Relaxed structures: P63/mmc BN(0001) on R-3m MgCN2(01-12)

12 cells of BN(0001) on 4 of MgCN2(01-12), with [11-20] along [01-1-1]; the film is strained by +1.2% and −0.2% in the plane and +0.6% along its normal. The learned potential PET-MAD placed the film on the substrate, for up to three pairs of terminations. DFT then relaxed up to 6 Å on each side of the interface, with the rest of the substrate held and the rest of the film rigid, and the same atoms of each slab alone.

The interface (72 B, 28 C, 28 Mg and 128 N atoms), relaxed in r2SCAN+rVV10:
256
Lattice="0 5.0642 0 -12.9714 0 0 0 0 50.4" pbc="T T F"
N -11.352 2.479 7.145
N -8.109 2.479 7.145
N -4.866 2.479 7.145
N -1.623 2.479 7.145
C -11.35 1.314 7.471
C -8.107 1.314 7.471
C -4.864 1.314 7.471
C -1.621 1.314 7.471
Mg -9.73 3.781 7.584
Mg -6.487 3.781 7.584
Mg -3.244 3.781 7.584
Mg -0.001 3.781 7.584
N -11.351 0.133 7.838
N -8.108 0.133 7.838
N -4.865 0.133 7.838
N -1.622 0.133 7.838
N -9.73 3.556 9.717
N -6.487 3.556 9.717
N -3.244 3.556 9.717
N -0.001 3.556 9.717
C -9.73 2.411 10.13
C -6.487 2.411 10.13
C -3.244 2.411 10.13
C -0.001 2.411 10.13
Mg -11.351 4.945 10.079
Mg -8.108 4.945 10.079
Mg -4.866 4.945 10.079
Mg -1.623 4.945 10.079
N -9.729 1.263 10.543
N -6.486 1.263 10.543
N -3.243 1.263 10.543
N -0.001 1.263 10.543
N -11.35 4.582 12.262
N -8.107 4.582 12.262
N -4.864 4.582 12.262
N -1.621 4.582 12.262
Mg -9.729 0.911 12.715
Mg -6.486 0.911 12.715
Mg -3.243 0.911 12.715
Mg 0 0.911 12.715
C -11.35 3.443 12.715
C -8.107 3.443 12.715
C -4.864 3.443 12.715
C -1.621 3.443 12.715
N -11.35 2.304 13.168
N -8.107 2.304 13.168
N -4.864 2.304 13.168
N -1.621 2.304 13.168
N -9.729 0.556 14.871
N -6.486 0.556 14.871
N -3.243 0.556 14.871
N 0 0.556 14.871
Mg -11.35 1.949 15.324
Mg -8.107 1.949 15.324
Mg -4.864 1.949 15.324
Mg -1.621 1.949 15.324
C -9.729 4.481 15.324
C -6.486 4.481 15.324
C -3.243 4.481 15.324
C 0 4.481 15.324
N -9.729 3.343 15.777
N -6.486 3.343 15.777
N -3.243 3.343 15.777
N 0 3.343 15.777
N -11.35 1.594 17.48
N -8.107 1.594 17.48
N -4.864 1.594 17.48
N -1.621 1.594 17.48
C -11.35 0.456 17.934
C -8.107 0.456 17.934
C -4.864 0.456 17.934
C -1.621 0.456 17.934
Mg -9.729 2.988 17.934
Mg -6.486 2.988 17.934
Mg -3.243 2.988 17.934
Mg 0 2.988 17.934
N -11.35 4.381 18.387
N -8.107 4.381 18.387
N -4.864 4.381 18.387
N -1.621 4.381 18.387
N -6.486 2.65 20.122
N -9.73 2.652 20.122
N -3.242 2.656 20.122
N -0.001 2.656 20.122
C -9.728 1.501 20.531
C -6.486 1.498 20.531
C -3.244 1.504 20.529
C 0 1.505 20.532
Mg -11.352 4.033 20.57
Mg -8.107 4.029 20.568
Mg -4.864 4.03 20.567
Mg -1.62 4.035 20.569
N -6.487 0.348 20.94
N -9.726 0.351 20.94
N -3.245 0.353 20.936
N 0.001 0.355 20.942
N -11.351 3.794 22.834
N -8.107 3.779 22.834
N -4.862 3.785 22.833
N -1.622 3.8 22.832
Mg -9.727 0.13 23.066
Mg -6.486 0.126 23.069
Mg -3.244 0.135 23.063
Mg 0 0.136 23.076
C -11.35 2.607 23.186
C -8.106 2.593 23.185
C -4.865 2.598 23.183
C -1.621 2.613 23.181
N -11.348 1.439 23.508
N -8.104 1.425 23.507
N -4.867 1.43 23.506
N -1.621 1.445 23.502
B -12.249 0.972 26.535
B -7.93 0.971 26.539
N -6.484 0.965 26.534
N -12.97 2.234 26.536
B -5.764 2.231 26.538
B -1.444 2.23 26.541
B -12.252 3.496 26.524
B -7.931 3.498 26.539
N -6.484 3.499 26.51
N -2.16 3.498 26.543
N -12.969 4.767 26.482
N -8.648 4.766 26.537
B -5.766 4.766 26.539
B -1.446 4.766 26.538
N -10.807 0.966 26.596
B -3.605 0.97 26.584
N -2.162 0.965 26.587
B -10.09 2.231 26.576
N -8.647 2.235 26.58
N -4.322 2.235 26.596
N -10.808 3.498 26.553
B -3.606 3.497 26.57
B -10.093 4.766 26.574
N -4.321 4.766 26.554
B -0.013 2.241 29.85
N -12.267 3.507 29.849
N -12.267 0.975 29.85
B -10.822 0.975 29.85
N -7.943 0.975 29.853
B -6.498 0.975 29.851
N -3.619 0.975 29.853
B -2.174 0.975 29.851
N -10.105 2.241 29.853
B -8.66 2.241 29.851
N -5.782 2.241 29.852
B -4.336 2.241 29.851
N -1.458 2.24 29.852
B -10.822 3.507 29.851
N -7.943 3.507 29.852
B -6.498 3.507 29.852
N -3.619 3.507 29.852
B -2.174 3.507 29.852
N -10.105 4.773 29.852
B -8.66 4.773 29.853
N -5.781 4.773 29.85
B -4.336 4.773 29.852
N -1.458 4.773 29.851
B -0.012 4.773 29.851
B -12.228 0.981 33.152
N -10.783 0.98 33.152
B -7.904 0.981 33.152
N -6.459 0.98 33.152
B -3.581 0.981 33.152
N -2.135 0.98 33.152
N -12.945 2.246 33.152
B -10.066 2.247 33.152
N -8.621 2.246 33.152
B -5.742 2.247 33.152
N -4.297 2.246 33.152
B -1.419 2.247 33.152
B -12.228 3.513 33.152
N -10.783 3.512 33.152
B -7.904 3.513 33.152
N -6.459 3.512 33.152
B -3.581 3.513 33.152
N -2.135 3.512 33.152
N -12.945 4.778 33.152
B -10.066 4.779 33.152
N -8.621 4.778 33.152
B -5.742 4.779 33.152
N -4.297 4.778 33.152
B -1.419 4.779 33.152
N -12.23 0.979 36.406
B -10.785 0.979 36.407
N -7.906 0.979 36.406
B -6.461 0.979 36.407
N -3.582 0.979 36.406
B -2.137 0.979 36.407
B -12.946 2.245 36.407
N -10.068 2.245 36.406
B -8.623 2.245 36.407
N -5.744 2.245 36.406
B -4.299 2.245 36.407
N -1.421 2.245 36.406
N -12.23 3.511 36.406
B -10.785 3.511 36.407
N -7.906 3.511 36.406
B -6.461 3.511 36.407
N -3.582 3.511 36.406
B -2.137 3.511 36.407
B -12.946 4.777 36.407
N -10.068 4.777 36.406
B -8.623 4.777 36.407
N -5.744 4.777 36.406
B -4.299 4.777 36.407
N -1.421 4.777 36.406
B -12.224 0.975 39.776
N -10.779 0.975 39.777
B -7.9 0.975 39.776
N -6.455 0.975 39.777
B -3.576 0.975 39.776
N -2.131 0.975 39.777
N -12.941 2.241 39.777
B -10.062 2.241 39.776
N -8.617 2.241 39.777
B -5.738 2.241 39.776
N -4.293 2.241 39.777
B -1.415 2.241 39.776
B -12.224 3.507 39.776
N -10.779 3.507 39.777
B -7.9 3.507 39.776
N -6.455 3.507 39.777
B -3.576 3.507 39.776
N -2.131 3.507 39.777
N -12.941 4.773 39.777
B -10.062 4.773 39.776
N -8.617 4.773 39.777
B -5.738 4.773 39.776
N -4.293 4.773 39.777
B -1.415 4.773 39.776
N -12.224 0.968 43.128
B -10.778 0.968 43.13
N -7.9 0.968 43.128
B -6.455 0.968 43.13
N -3.576 0.968 43.128
B -2.131 0.968 43.13
B -12.94 2.234 43.13
N -10.062 2.234 43.128
B -8.616 2.234 43.13
N -5.738 2.234 43.128
B -4.293 2.234 43.13
N -1.414 2.234 43.128
N -12.224 3.5 43.128
B -10.778 3.5 43.13
N -7.9 3.5 43.128
B -6.455 3.5 43.13
N -3.576 3.5 43.128
B -2.131 3.5 43.13
B -12.94 4.766 43.13
N -10.062 4.766 43.128
B -8.616 4.766 43.13
N -5.738 4.766 43.128
B -4.293 4.766 43.13
N -1.414 4.766 43.128

The strained slab of P63/mmc BN(0001) alone (72 B and 72 N atoms), relaxed in r2SCAN+rVV10:
144
Lattice="0 5.0642 0 -12.9714 0 0 0 0 30.24" pbc="T T F"
B -12.246 0.988 6.772
N -10.801 0.988 6.771
B -7.923 0.988 6.772
N -6.478 0.989 6.771
B -3.598 0.988 6.771
N -2.153 0.988 6.771
N -12.963 2.254 6.771
B -10.085 2.254 6.772
N -8.64 2.254 6.771
B -5.76 2.254 6.772
N -4.315 2.254 6.771
B -1.437 2.254 6.772
B -12.246 3.52 6.772
N -10.801 3.52 6.771
B -7.923 3.52 6.771
N -6.478 3.521 6.771
B -3.598 3.521 6.772
N -2.154 3.52 6.771
N -12.963 4.786 6.771
B -10.085 4.786 6.771
N -8.639 4.786 6.771
B -5.761 4.787 6.771
N -4.316 4.786 6.771
B -1.437 4.786 6.772
N -12.264 0.979 10.117
B -10.818 0.98 10.117
N -7.94 0.98 10.117
B -6.495 0.979 10.117
N -3.616 0.98 10.117
B -2.171 0.979 10.117
N -10.102 2.246 10.117
B -8.656 2.246 10.117
N -5.778 2.245 10.117
B -4.333 2.246 10.117
N -1.454 2.246 10.117
B -0.009 2.245 10.117
N -12.264 3.511 10.117
B -10.819 3.512 10.116
N -7.94 3.512 10.117
B -6.494 3.511 10.117
N -3.616 3.512 10.117
B -2.171 3.511 10.117
N -10.102 4.778 10.117
B -8.656 4.777 10.117
N -5.778 4.777 10.117
B -4.333 4.778 10.116
N -1.454 4.777 10.117
B -0.009 4.777 10.117
B -12.263 0.992 13.492
N -10.817 0.992 13.492
B -7.939 0.992 13.492
N -6.494 0.992 13.492
B -3.615 0.992 13.492
N -2.17 0.992 13.492
B -10.101 2.258 13.492
N -8.655 2.258 13.492
B -5.777 2.258 13.492
N -4.332 2.258 13.492
B -1.453 2.258 13.492
N -0.008 2.258 13.492
B -12.263 3.524 13.492
N -10.817 3.524 13.492
B -7.939 3.524 13.492
N -6.494 3.524 13.492
B -3.615 3.524 13.492
N -2.17 3.524 13.492
B -10.101 4.79 13.492
N -8.655 4.79 13.492
B -5.777 4.79 13.492
N -4.332 4.79 13.492
B -1.453 4.79 13.492
N -0.008 4.79 13.492
N -12.265 0.99 16.746
B -10.819 0.99 16.747
N -7.941 0.99 16.746
B -6.496 0.99 16.747
N -3.617 0.99 16.746
B -2.172 0.99 16.747
N -10.103 2.256 16.746
B -8.657 2.256 16.747
N -5.779 2.256 16.746
B -4.333 2.256 16.747
N -1.455 2.256 16.746
B -0.01 2.256 16.747
N -12.265 3.522 16.746
B -10.819 3.522 16.747
N -7.941 3.522 16.746
B -6.496 3.522 16.747
N -3.617 3.522 16.746
B -2.172 3.522 16.747
N -10.103 4.788 16.746
B -8.657 4.788 16.747
N -5.779 4.788 16.746
B -4.333 4.788 16.747
N -1.455 4.788 16.746
B -0.01 4.788 16.747
B -12.259 0.986 20.116
N -10.814 0.986 20.117
B -7.935 0.986 20.116
N -6.49 0.986 20.117
B -3.611 0.986 20.116
N -2.166 0.986 20.117
B -10.097 2.252 20.116
N -8.652 2.252 20.117
B -5.773 2.252 20.116
N -4.328 2.252 20.117
B -1.449 2.252 20.116
N -0.004 2.252 20.117
B -12.259 3.518 20.116
N -10.814 3.518 20.117
B -7.935 3.518 20.116
N -6.49 3.518 20.117
B -3.611 3.518 20.116
N -2.166 3.518 20.117
B -10.097 4.784 20.116
N -8.652 4.784 20.117
B -5.773 4.784 20.116
N -4.328 4.784 20.117
B -1.449 4.784 20.116
N -0.004 4.784 20.117
N -12.259 0.98 23.468
B -10.813 0.98 23.469
N -7.935 0.98 23.468
B -6.489 0.98 23.469
N -3.611 0.98 23.468
B -2.165 0.98 23.469
N -10.097 2.245 23.468
B -8.651 2.246 23.469
N -5.773 2.245 23.468
B -4.327 2.246 23.469
N -1.449 2.245 23.468
B -0.004 2.246 23.469
N -12.259 3.511 23.468
B -10.813 3.512 23.469
N -7.935 3.511 23.468
B -6.489 3.512 23.469
N -3.611 3.511 23.468
B -2.165 3.512 23.469
N -10.097 4.778 23.468
B -8.651 4.778 23.469
N -5.773 4.778 23.468
B -4.327 4.778 23.469
N -1.449 4.778 23.468
B -0.004 4.778 23.469
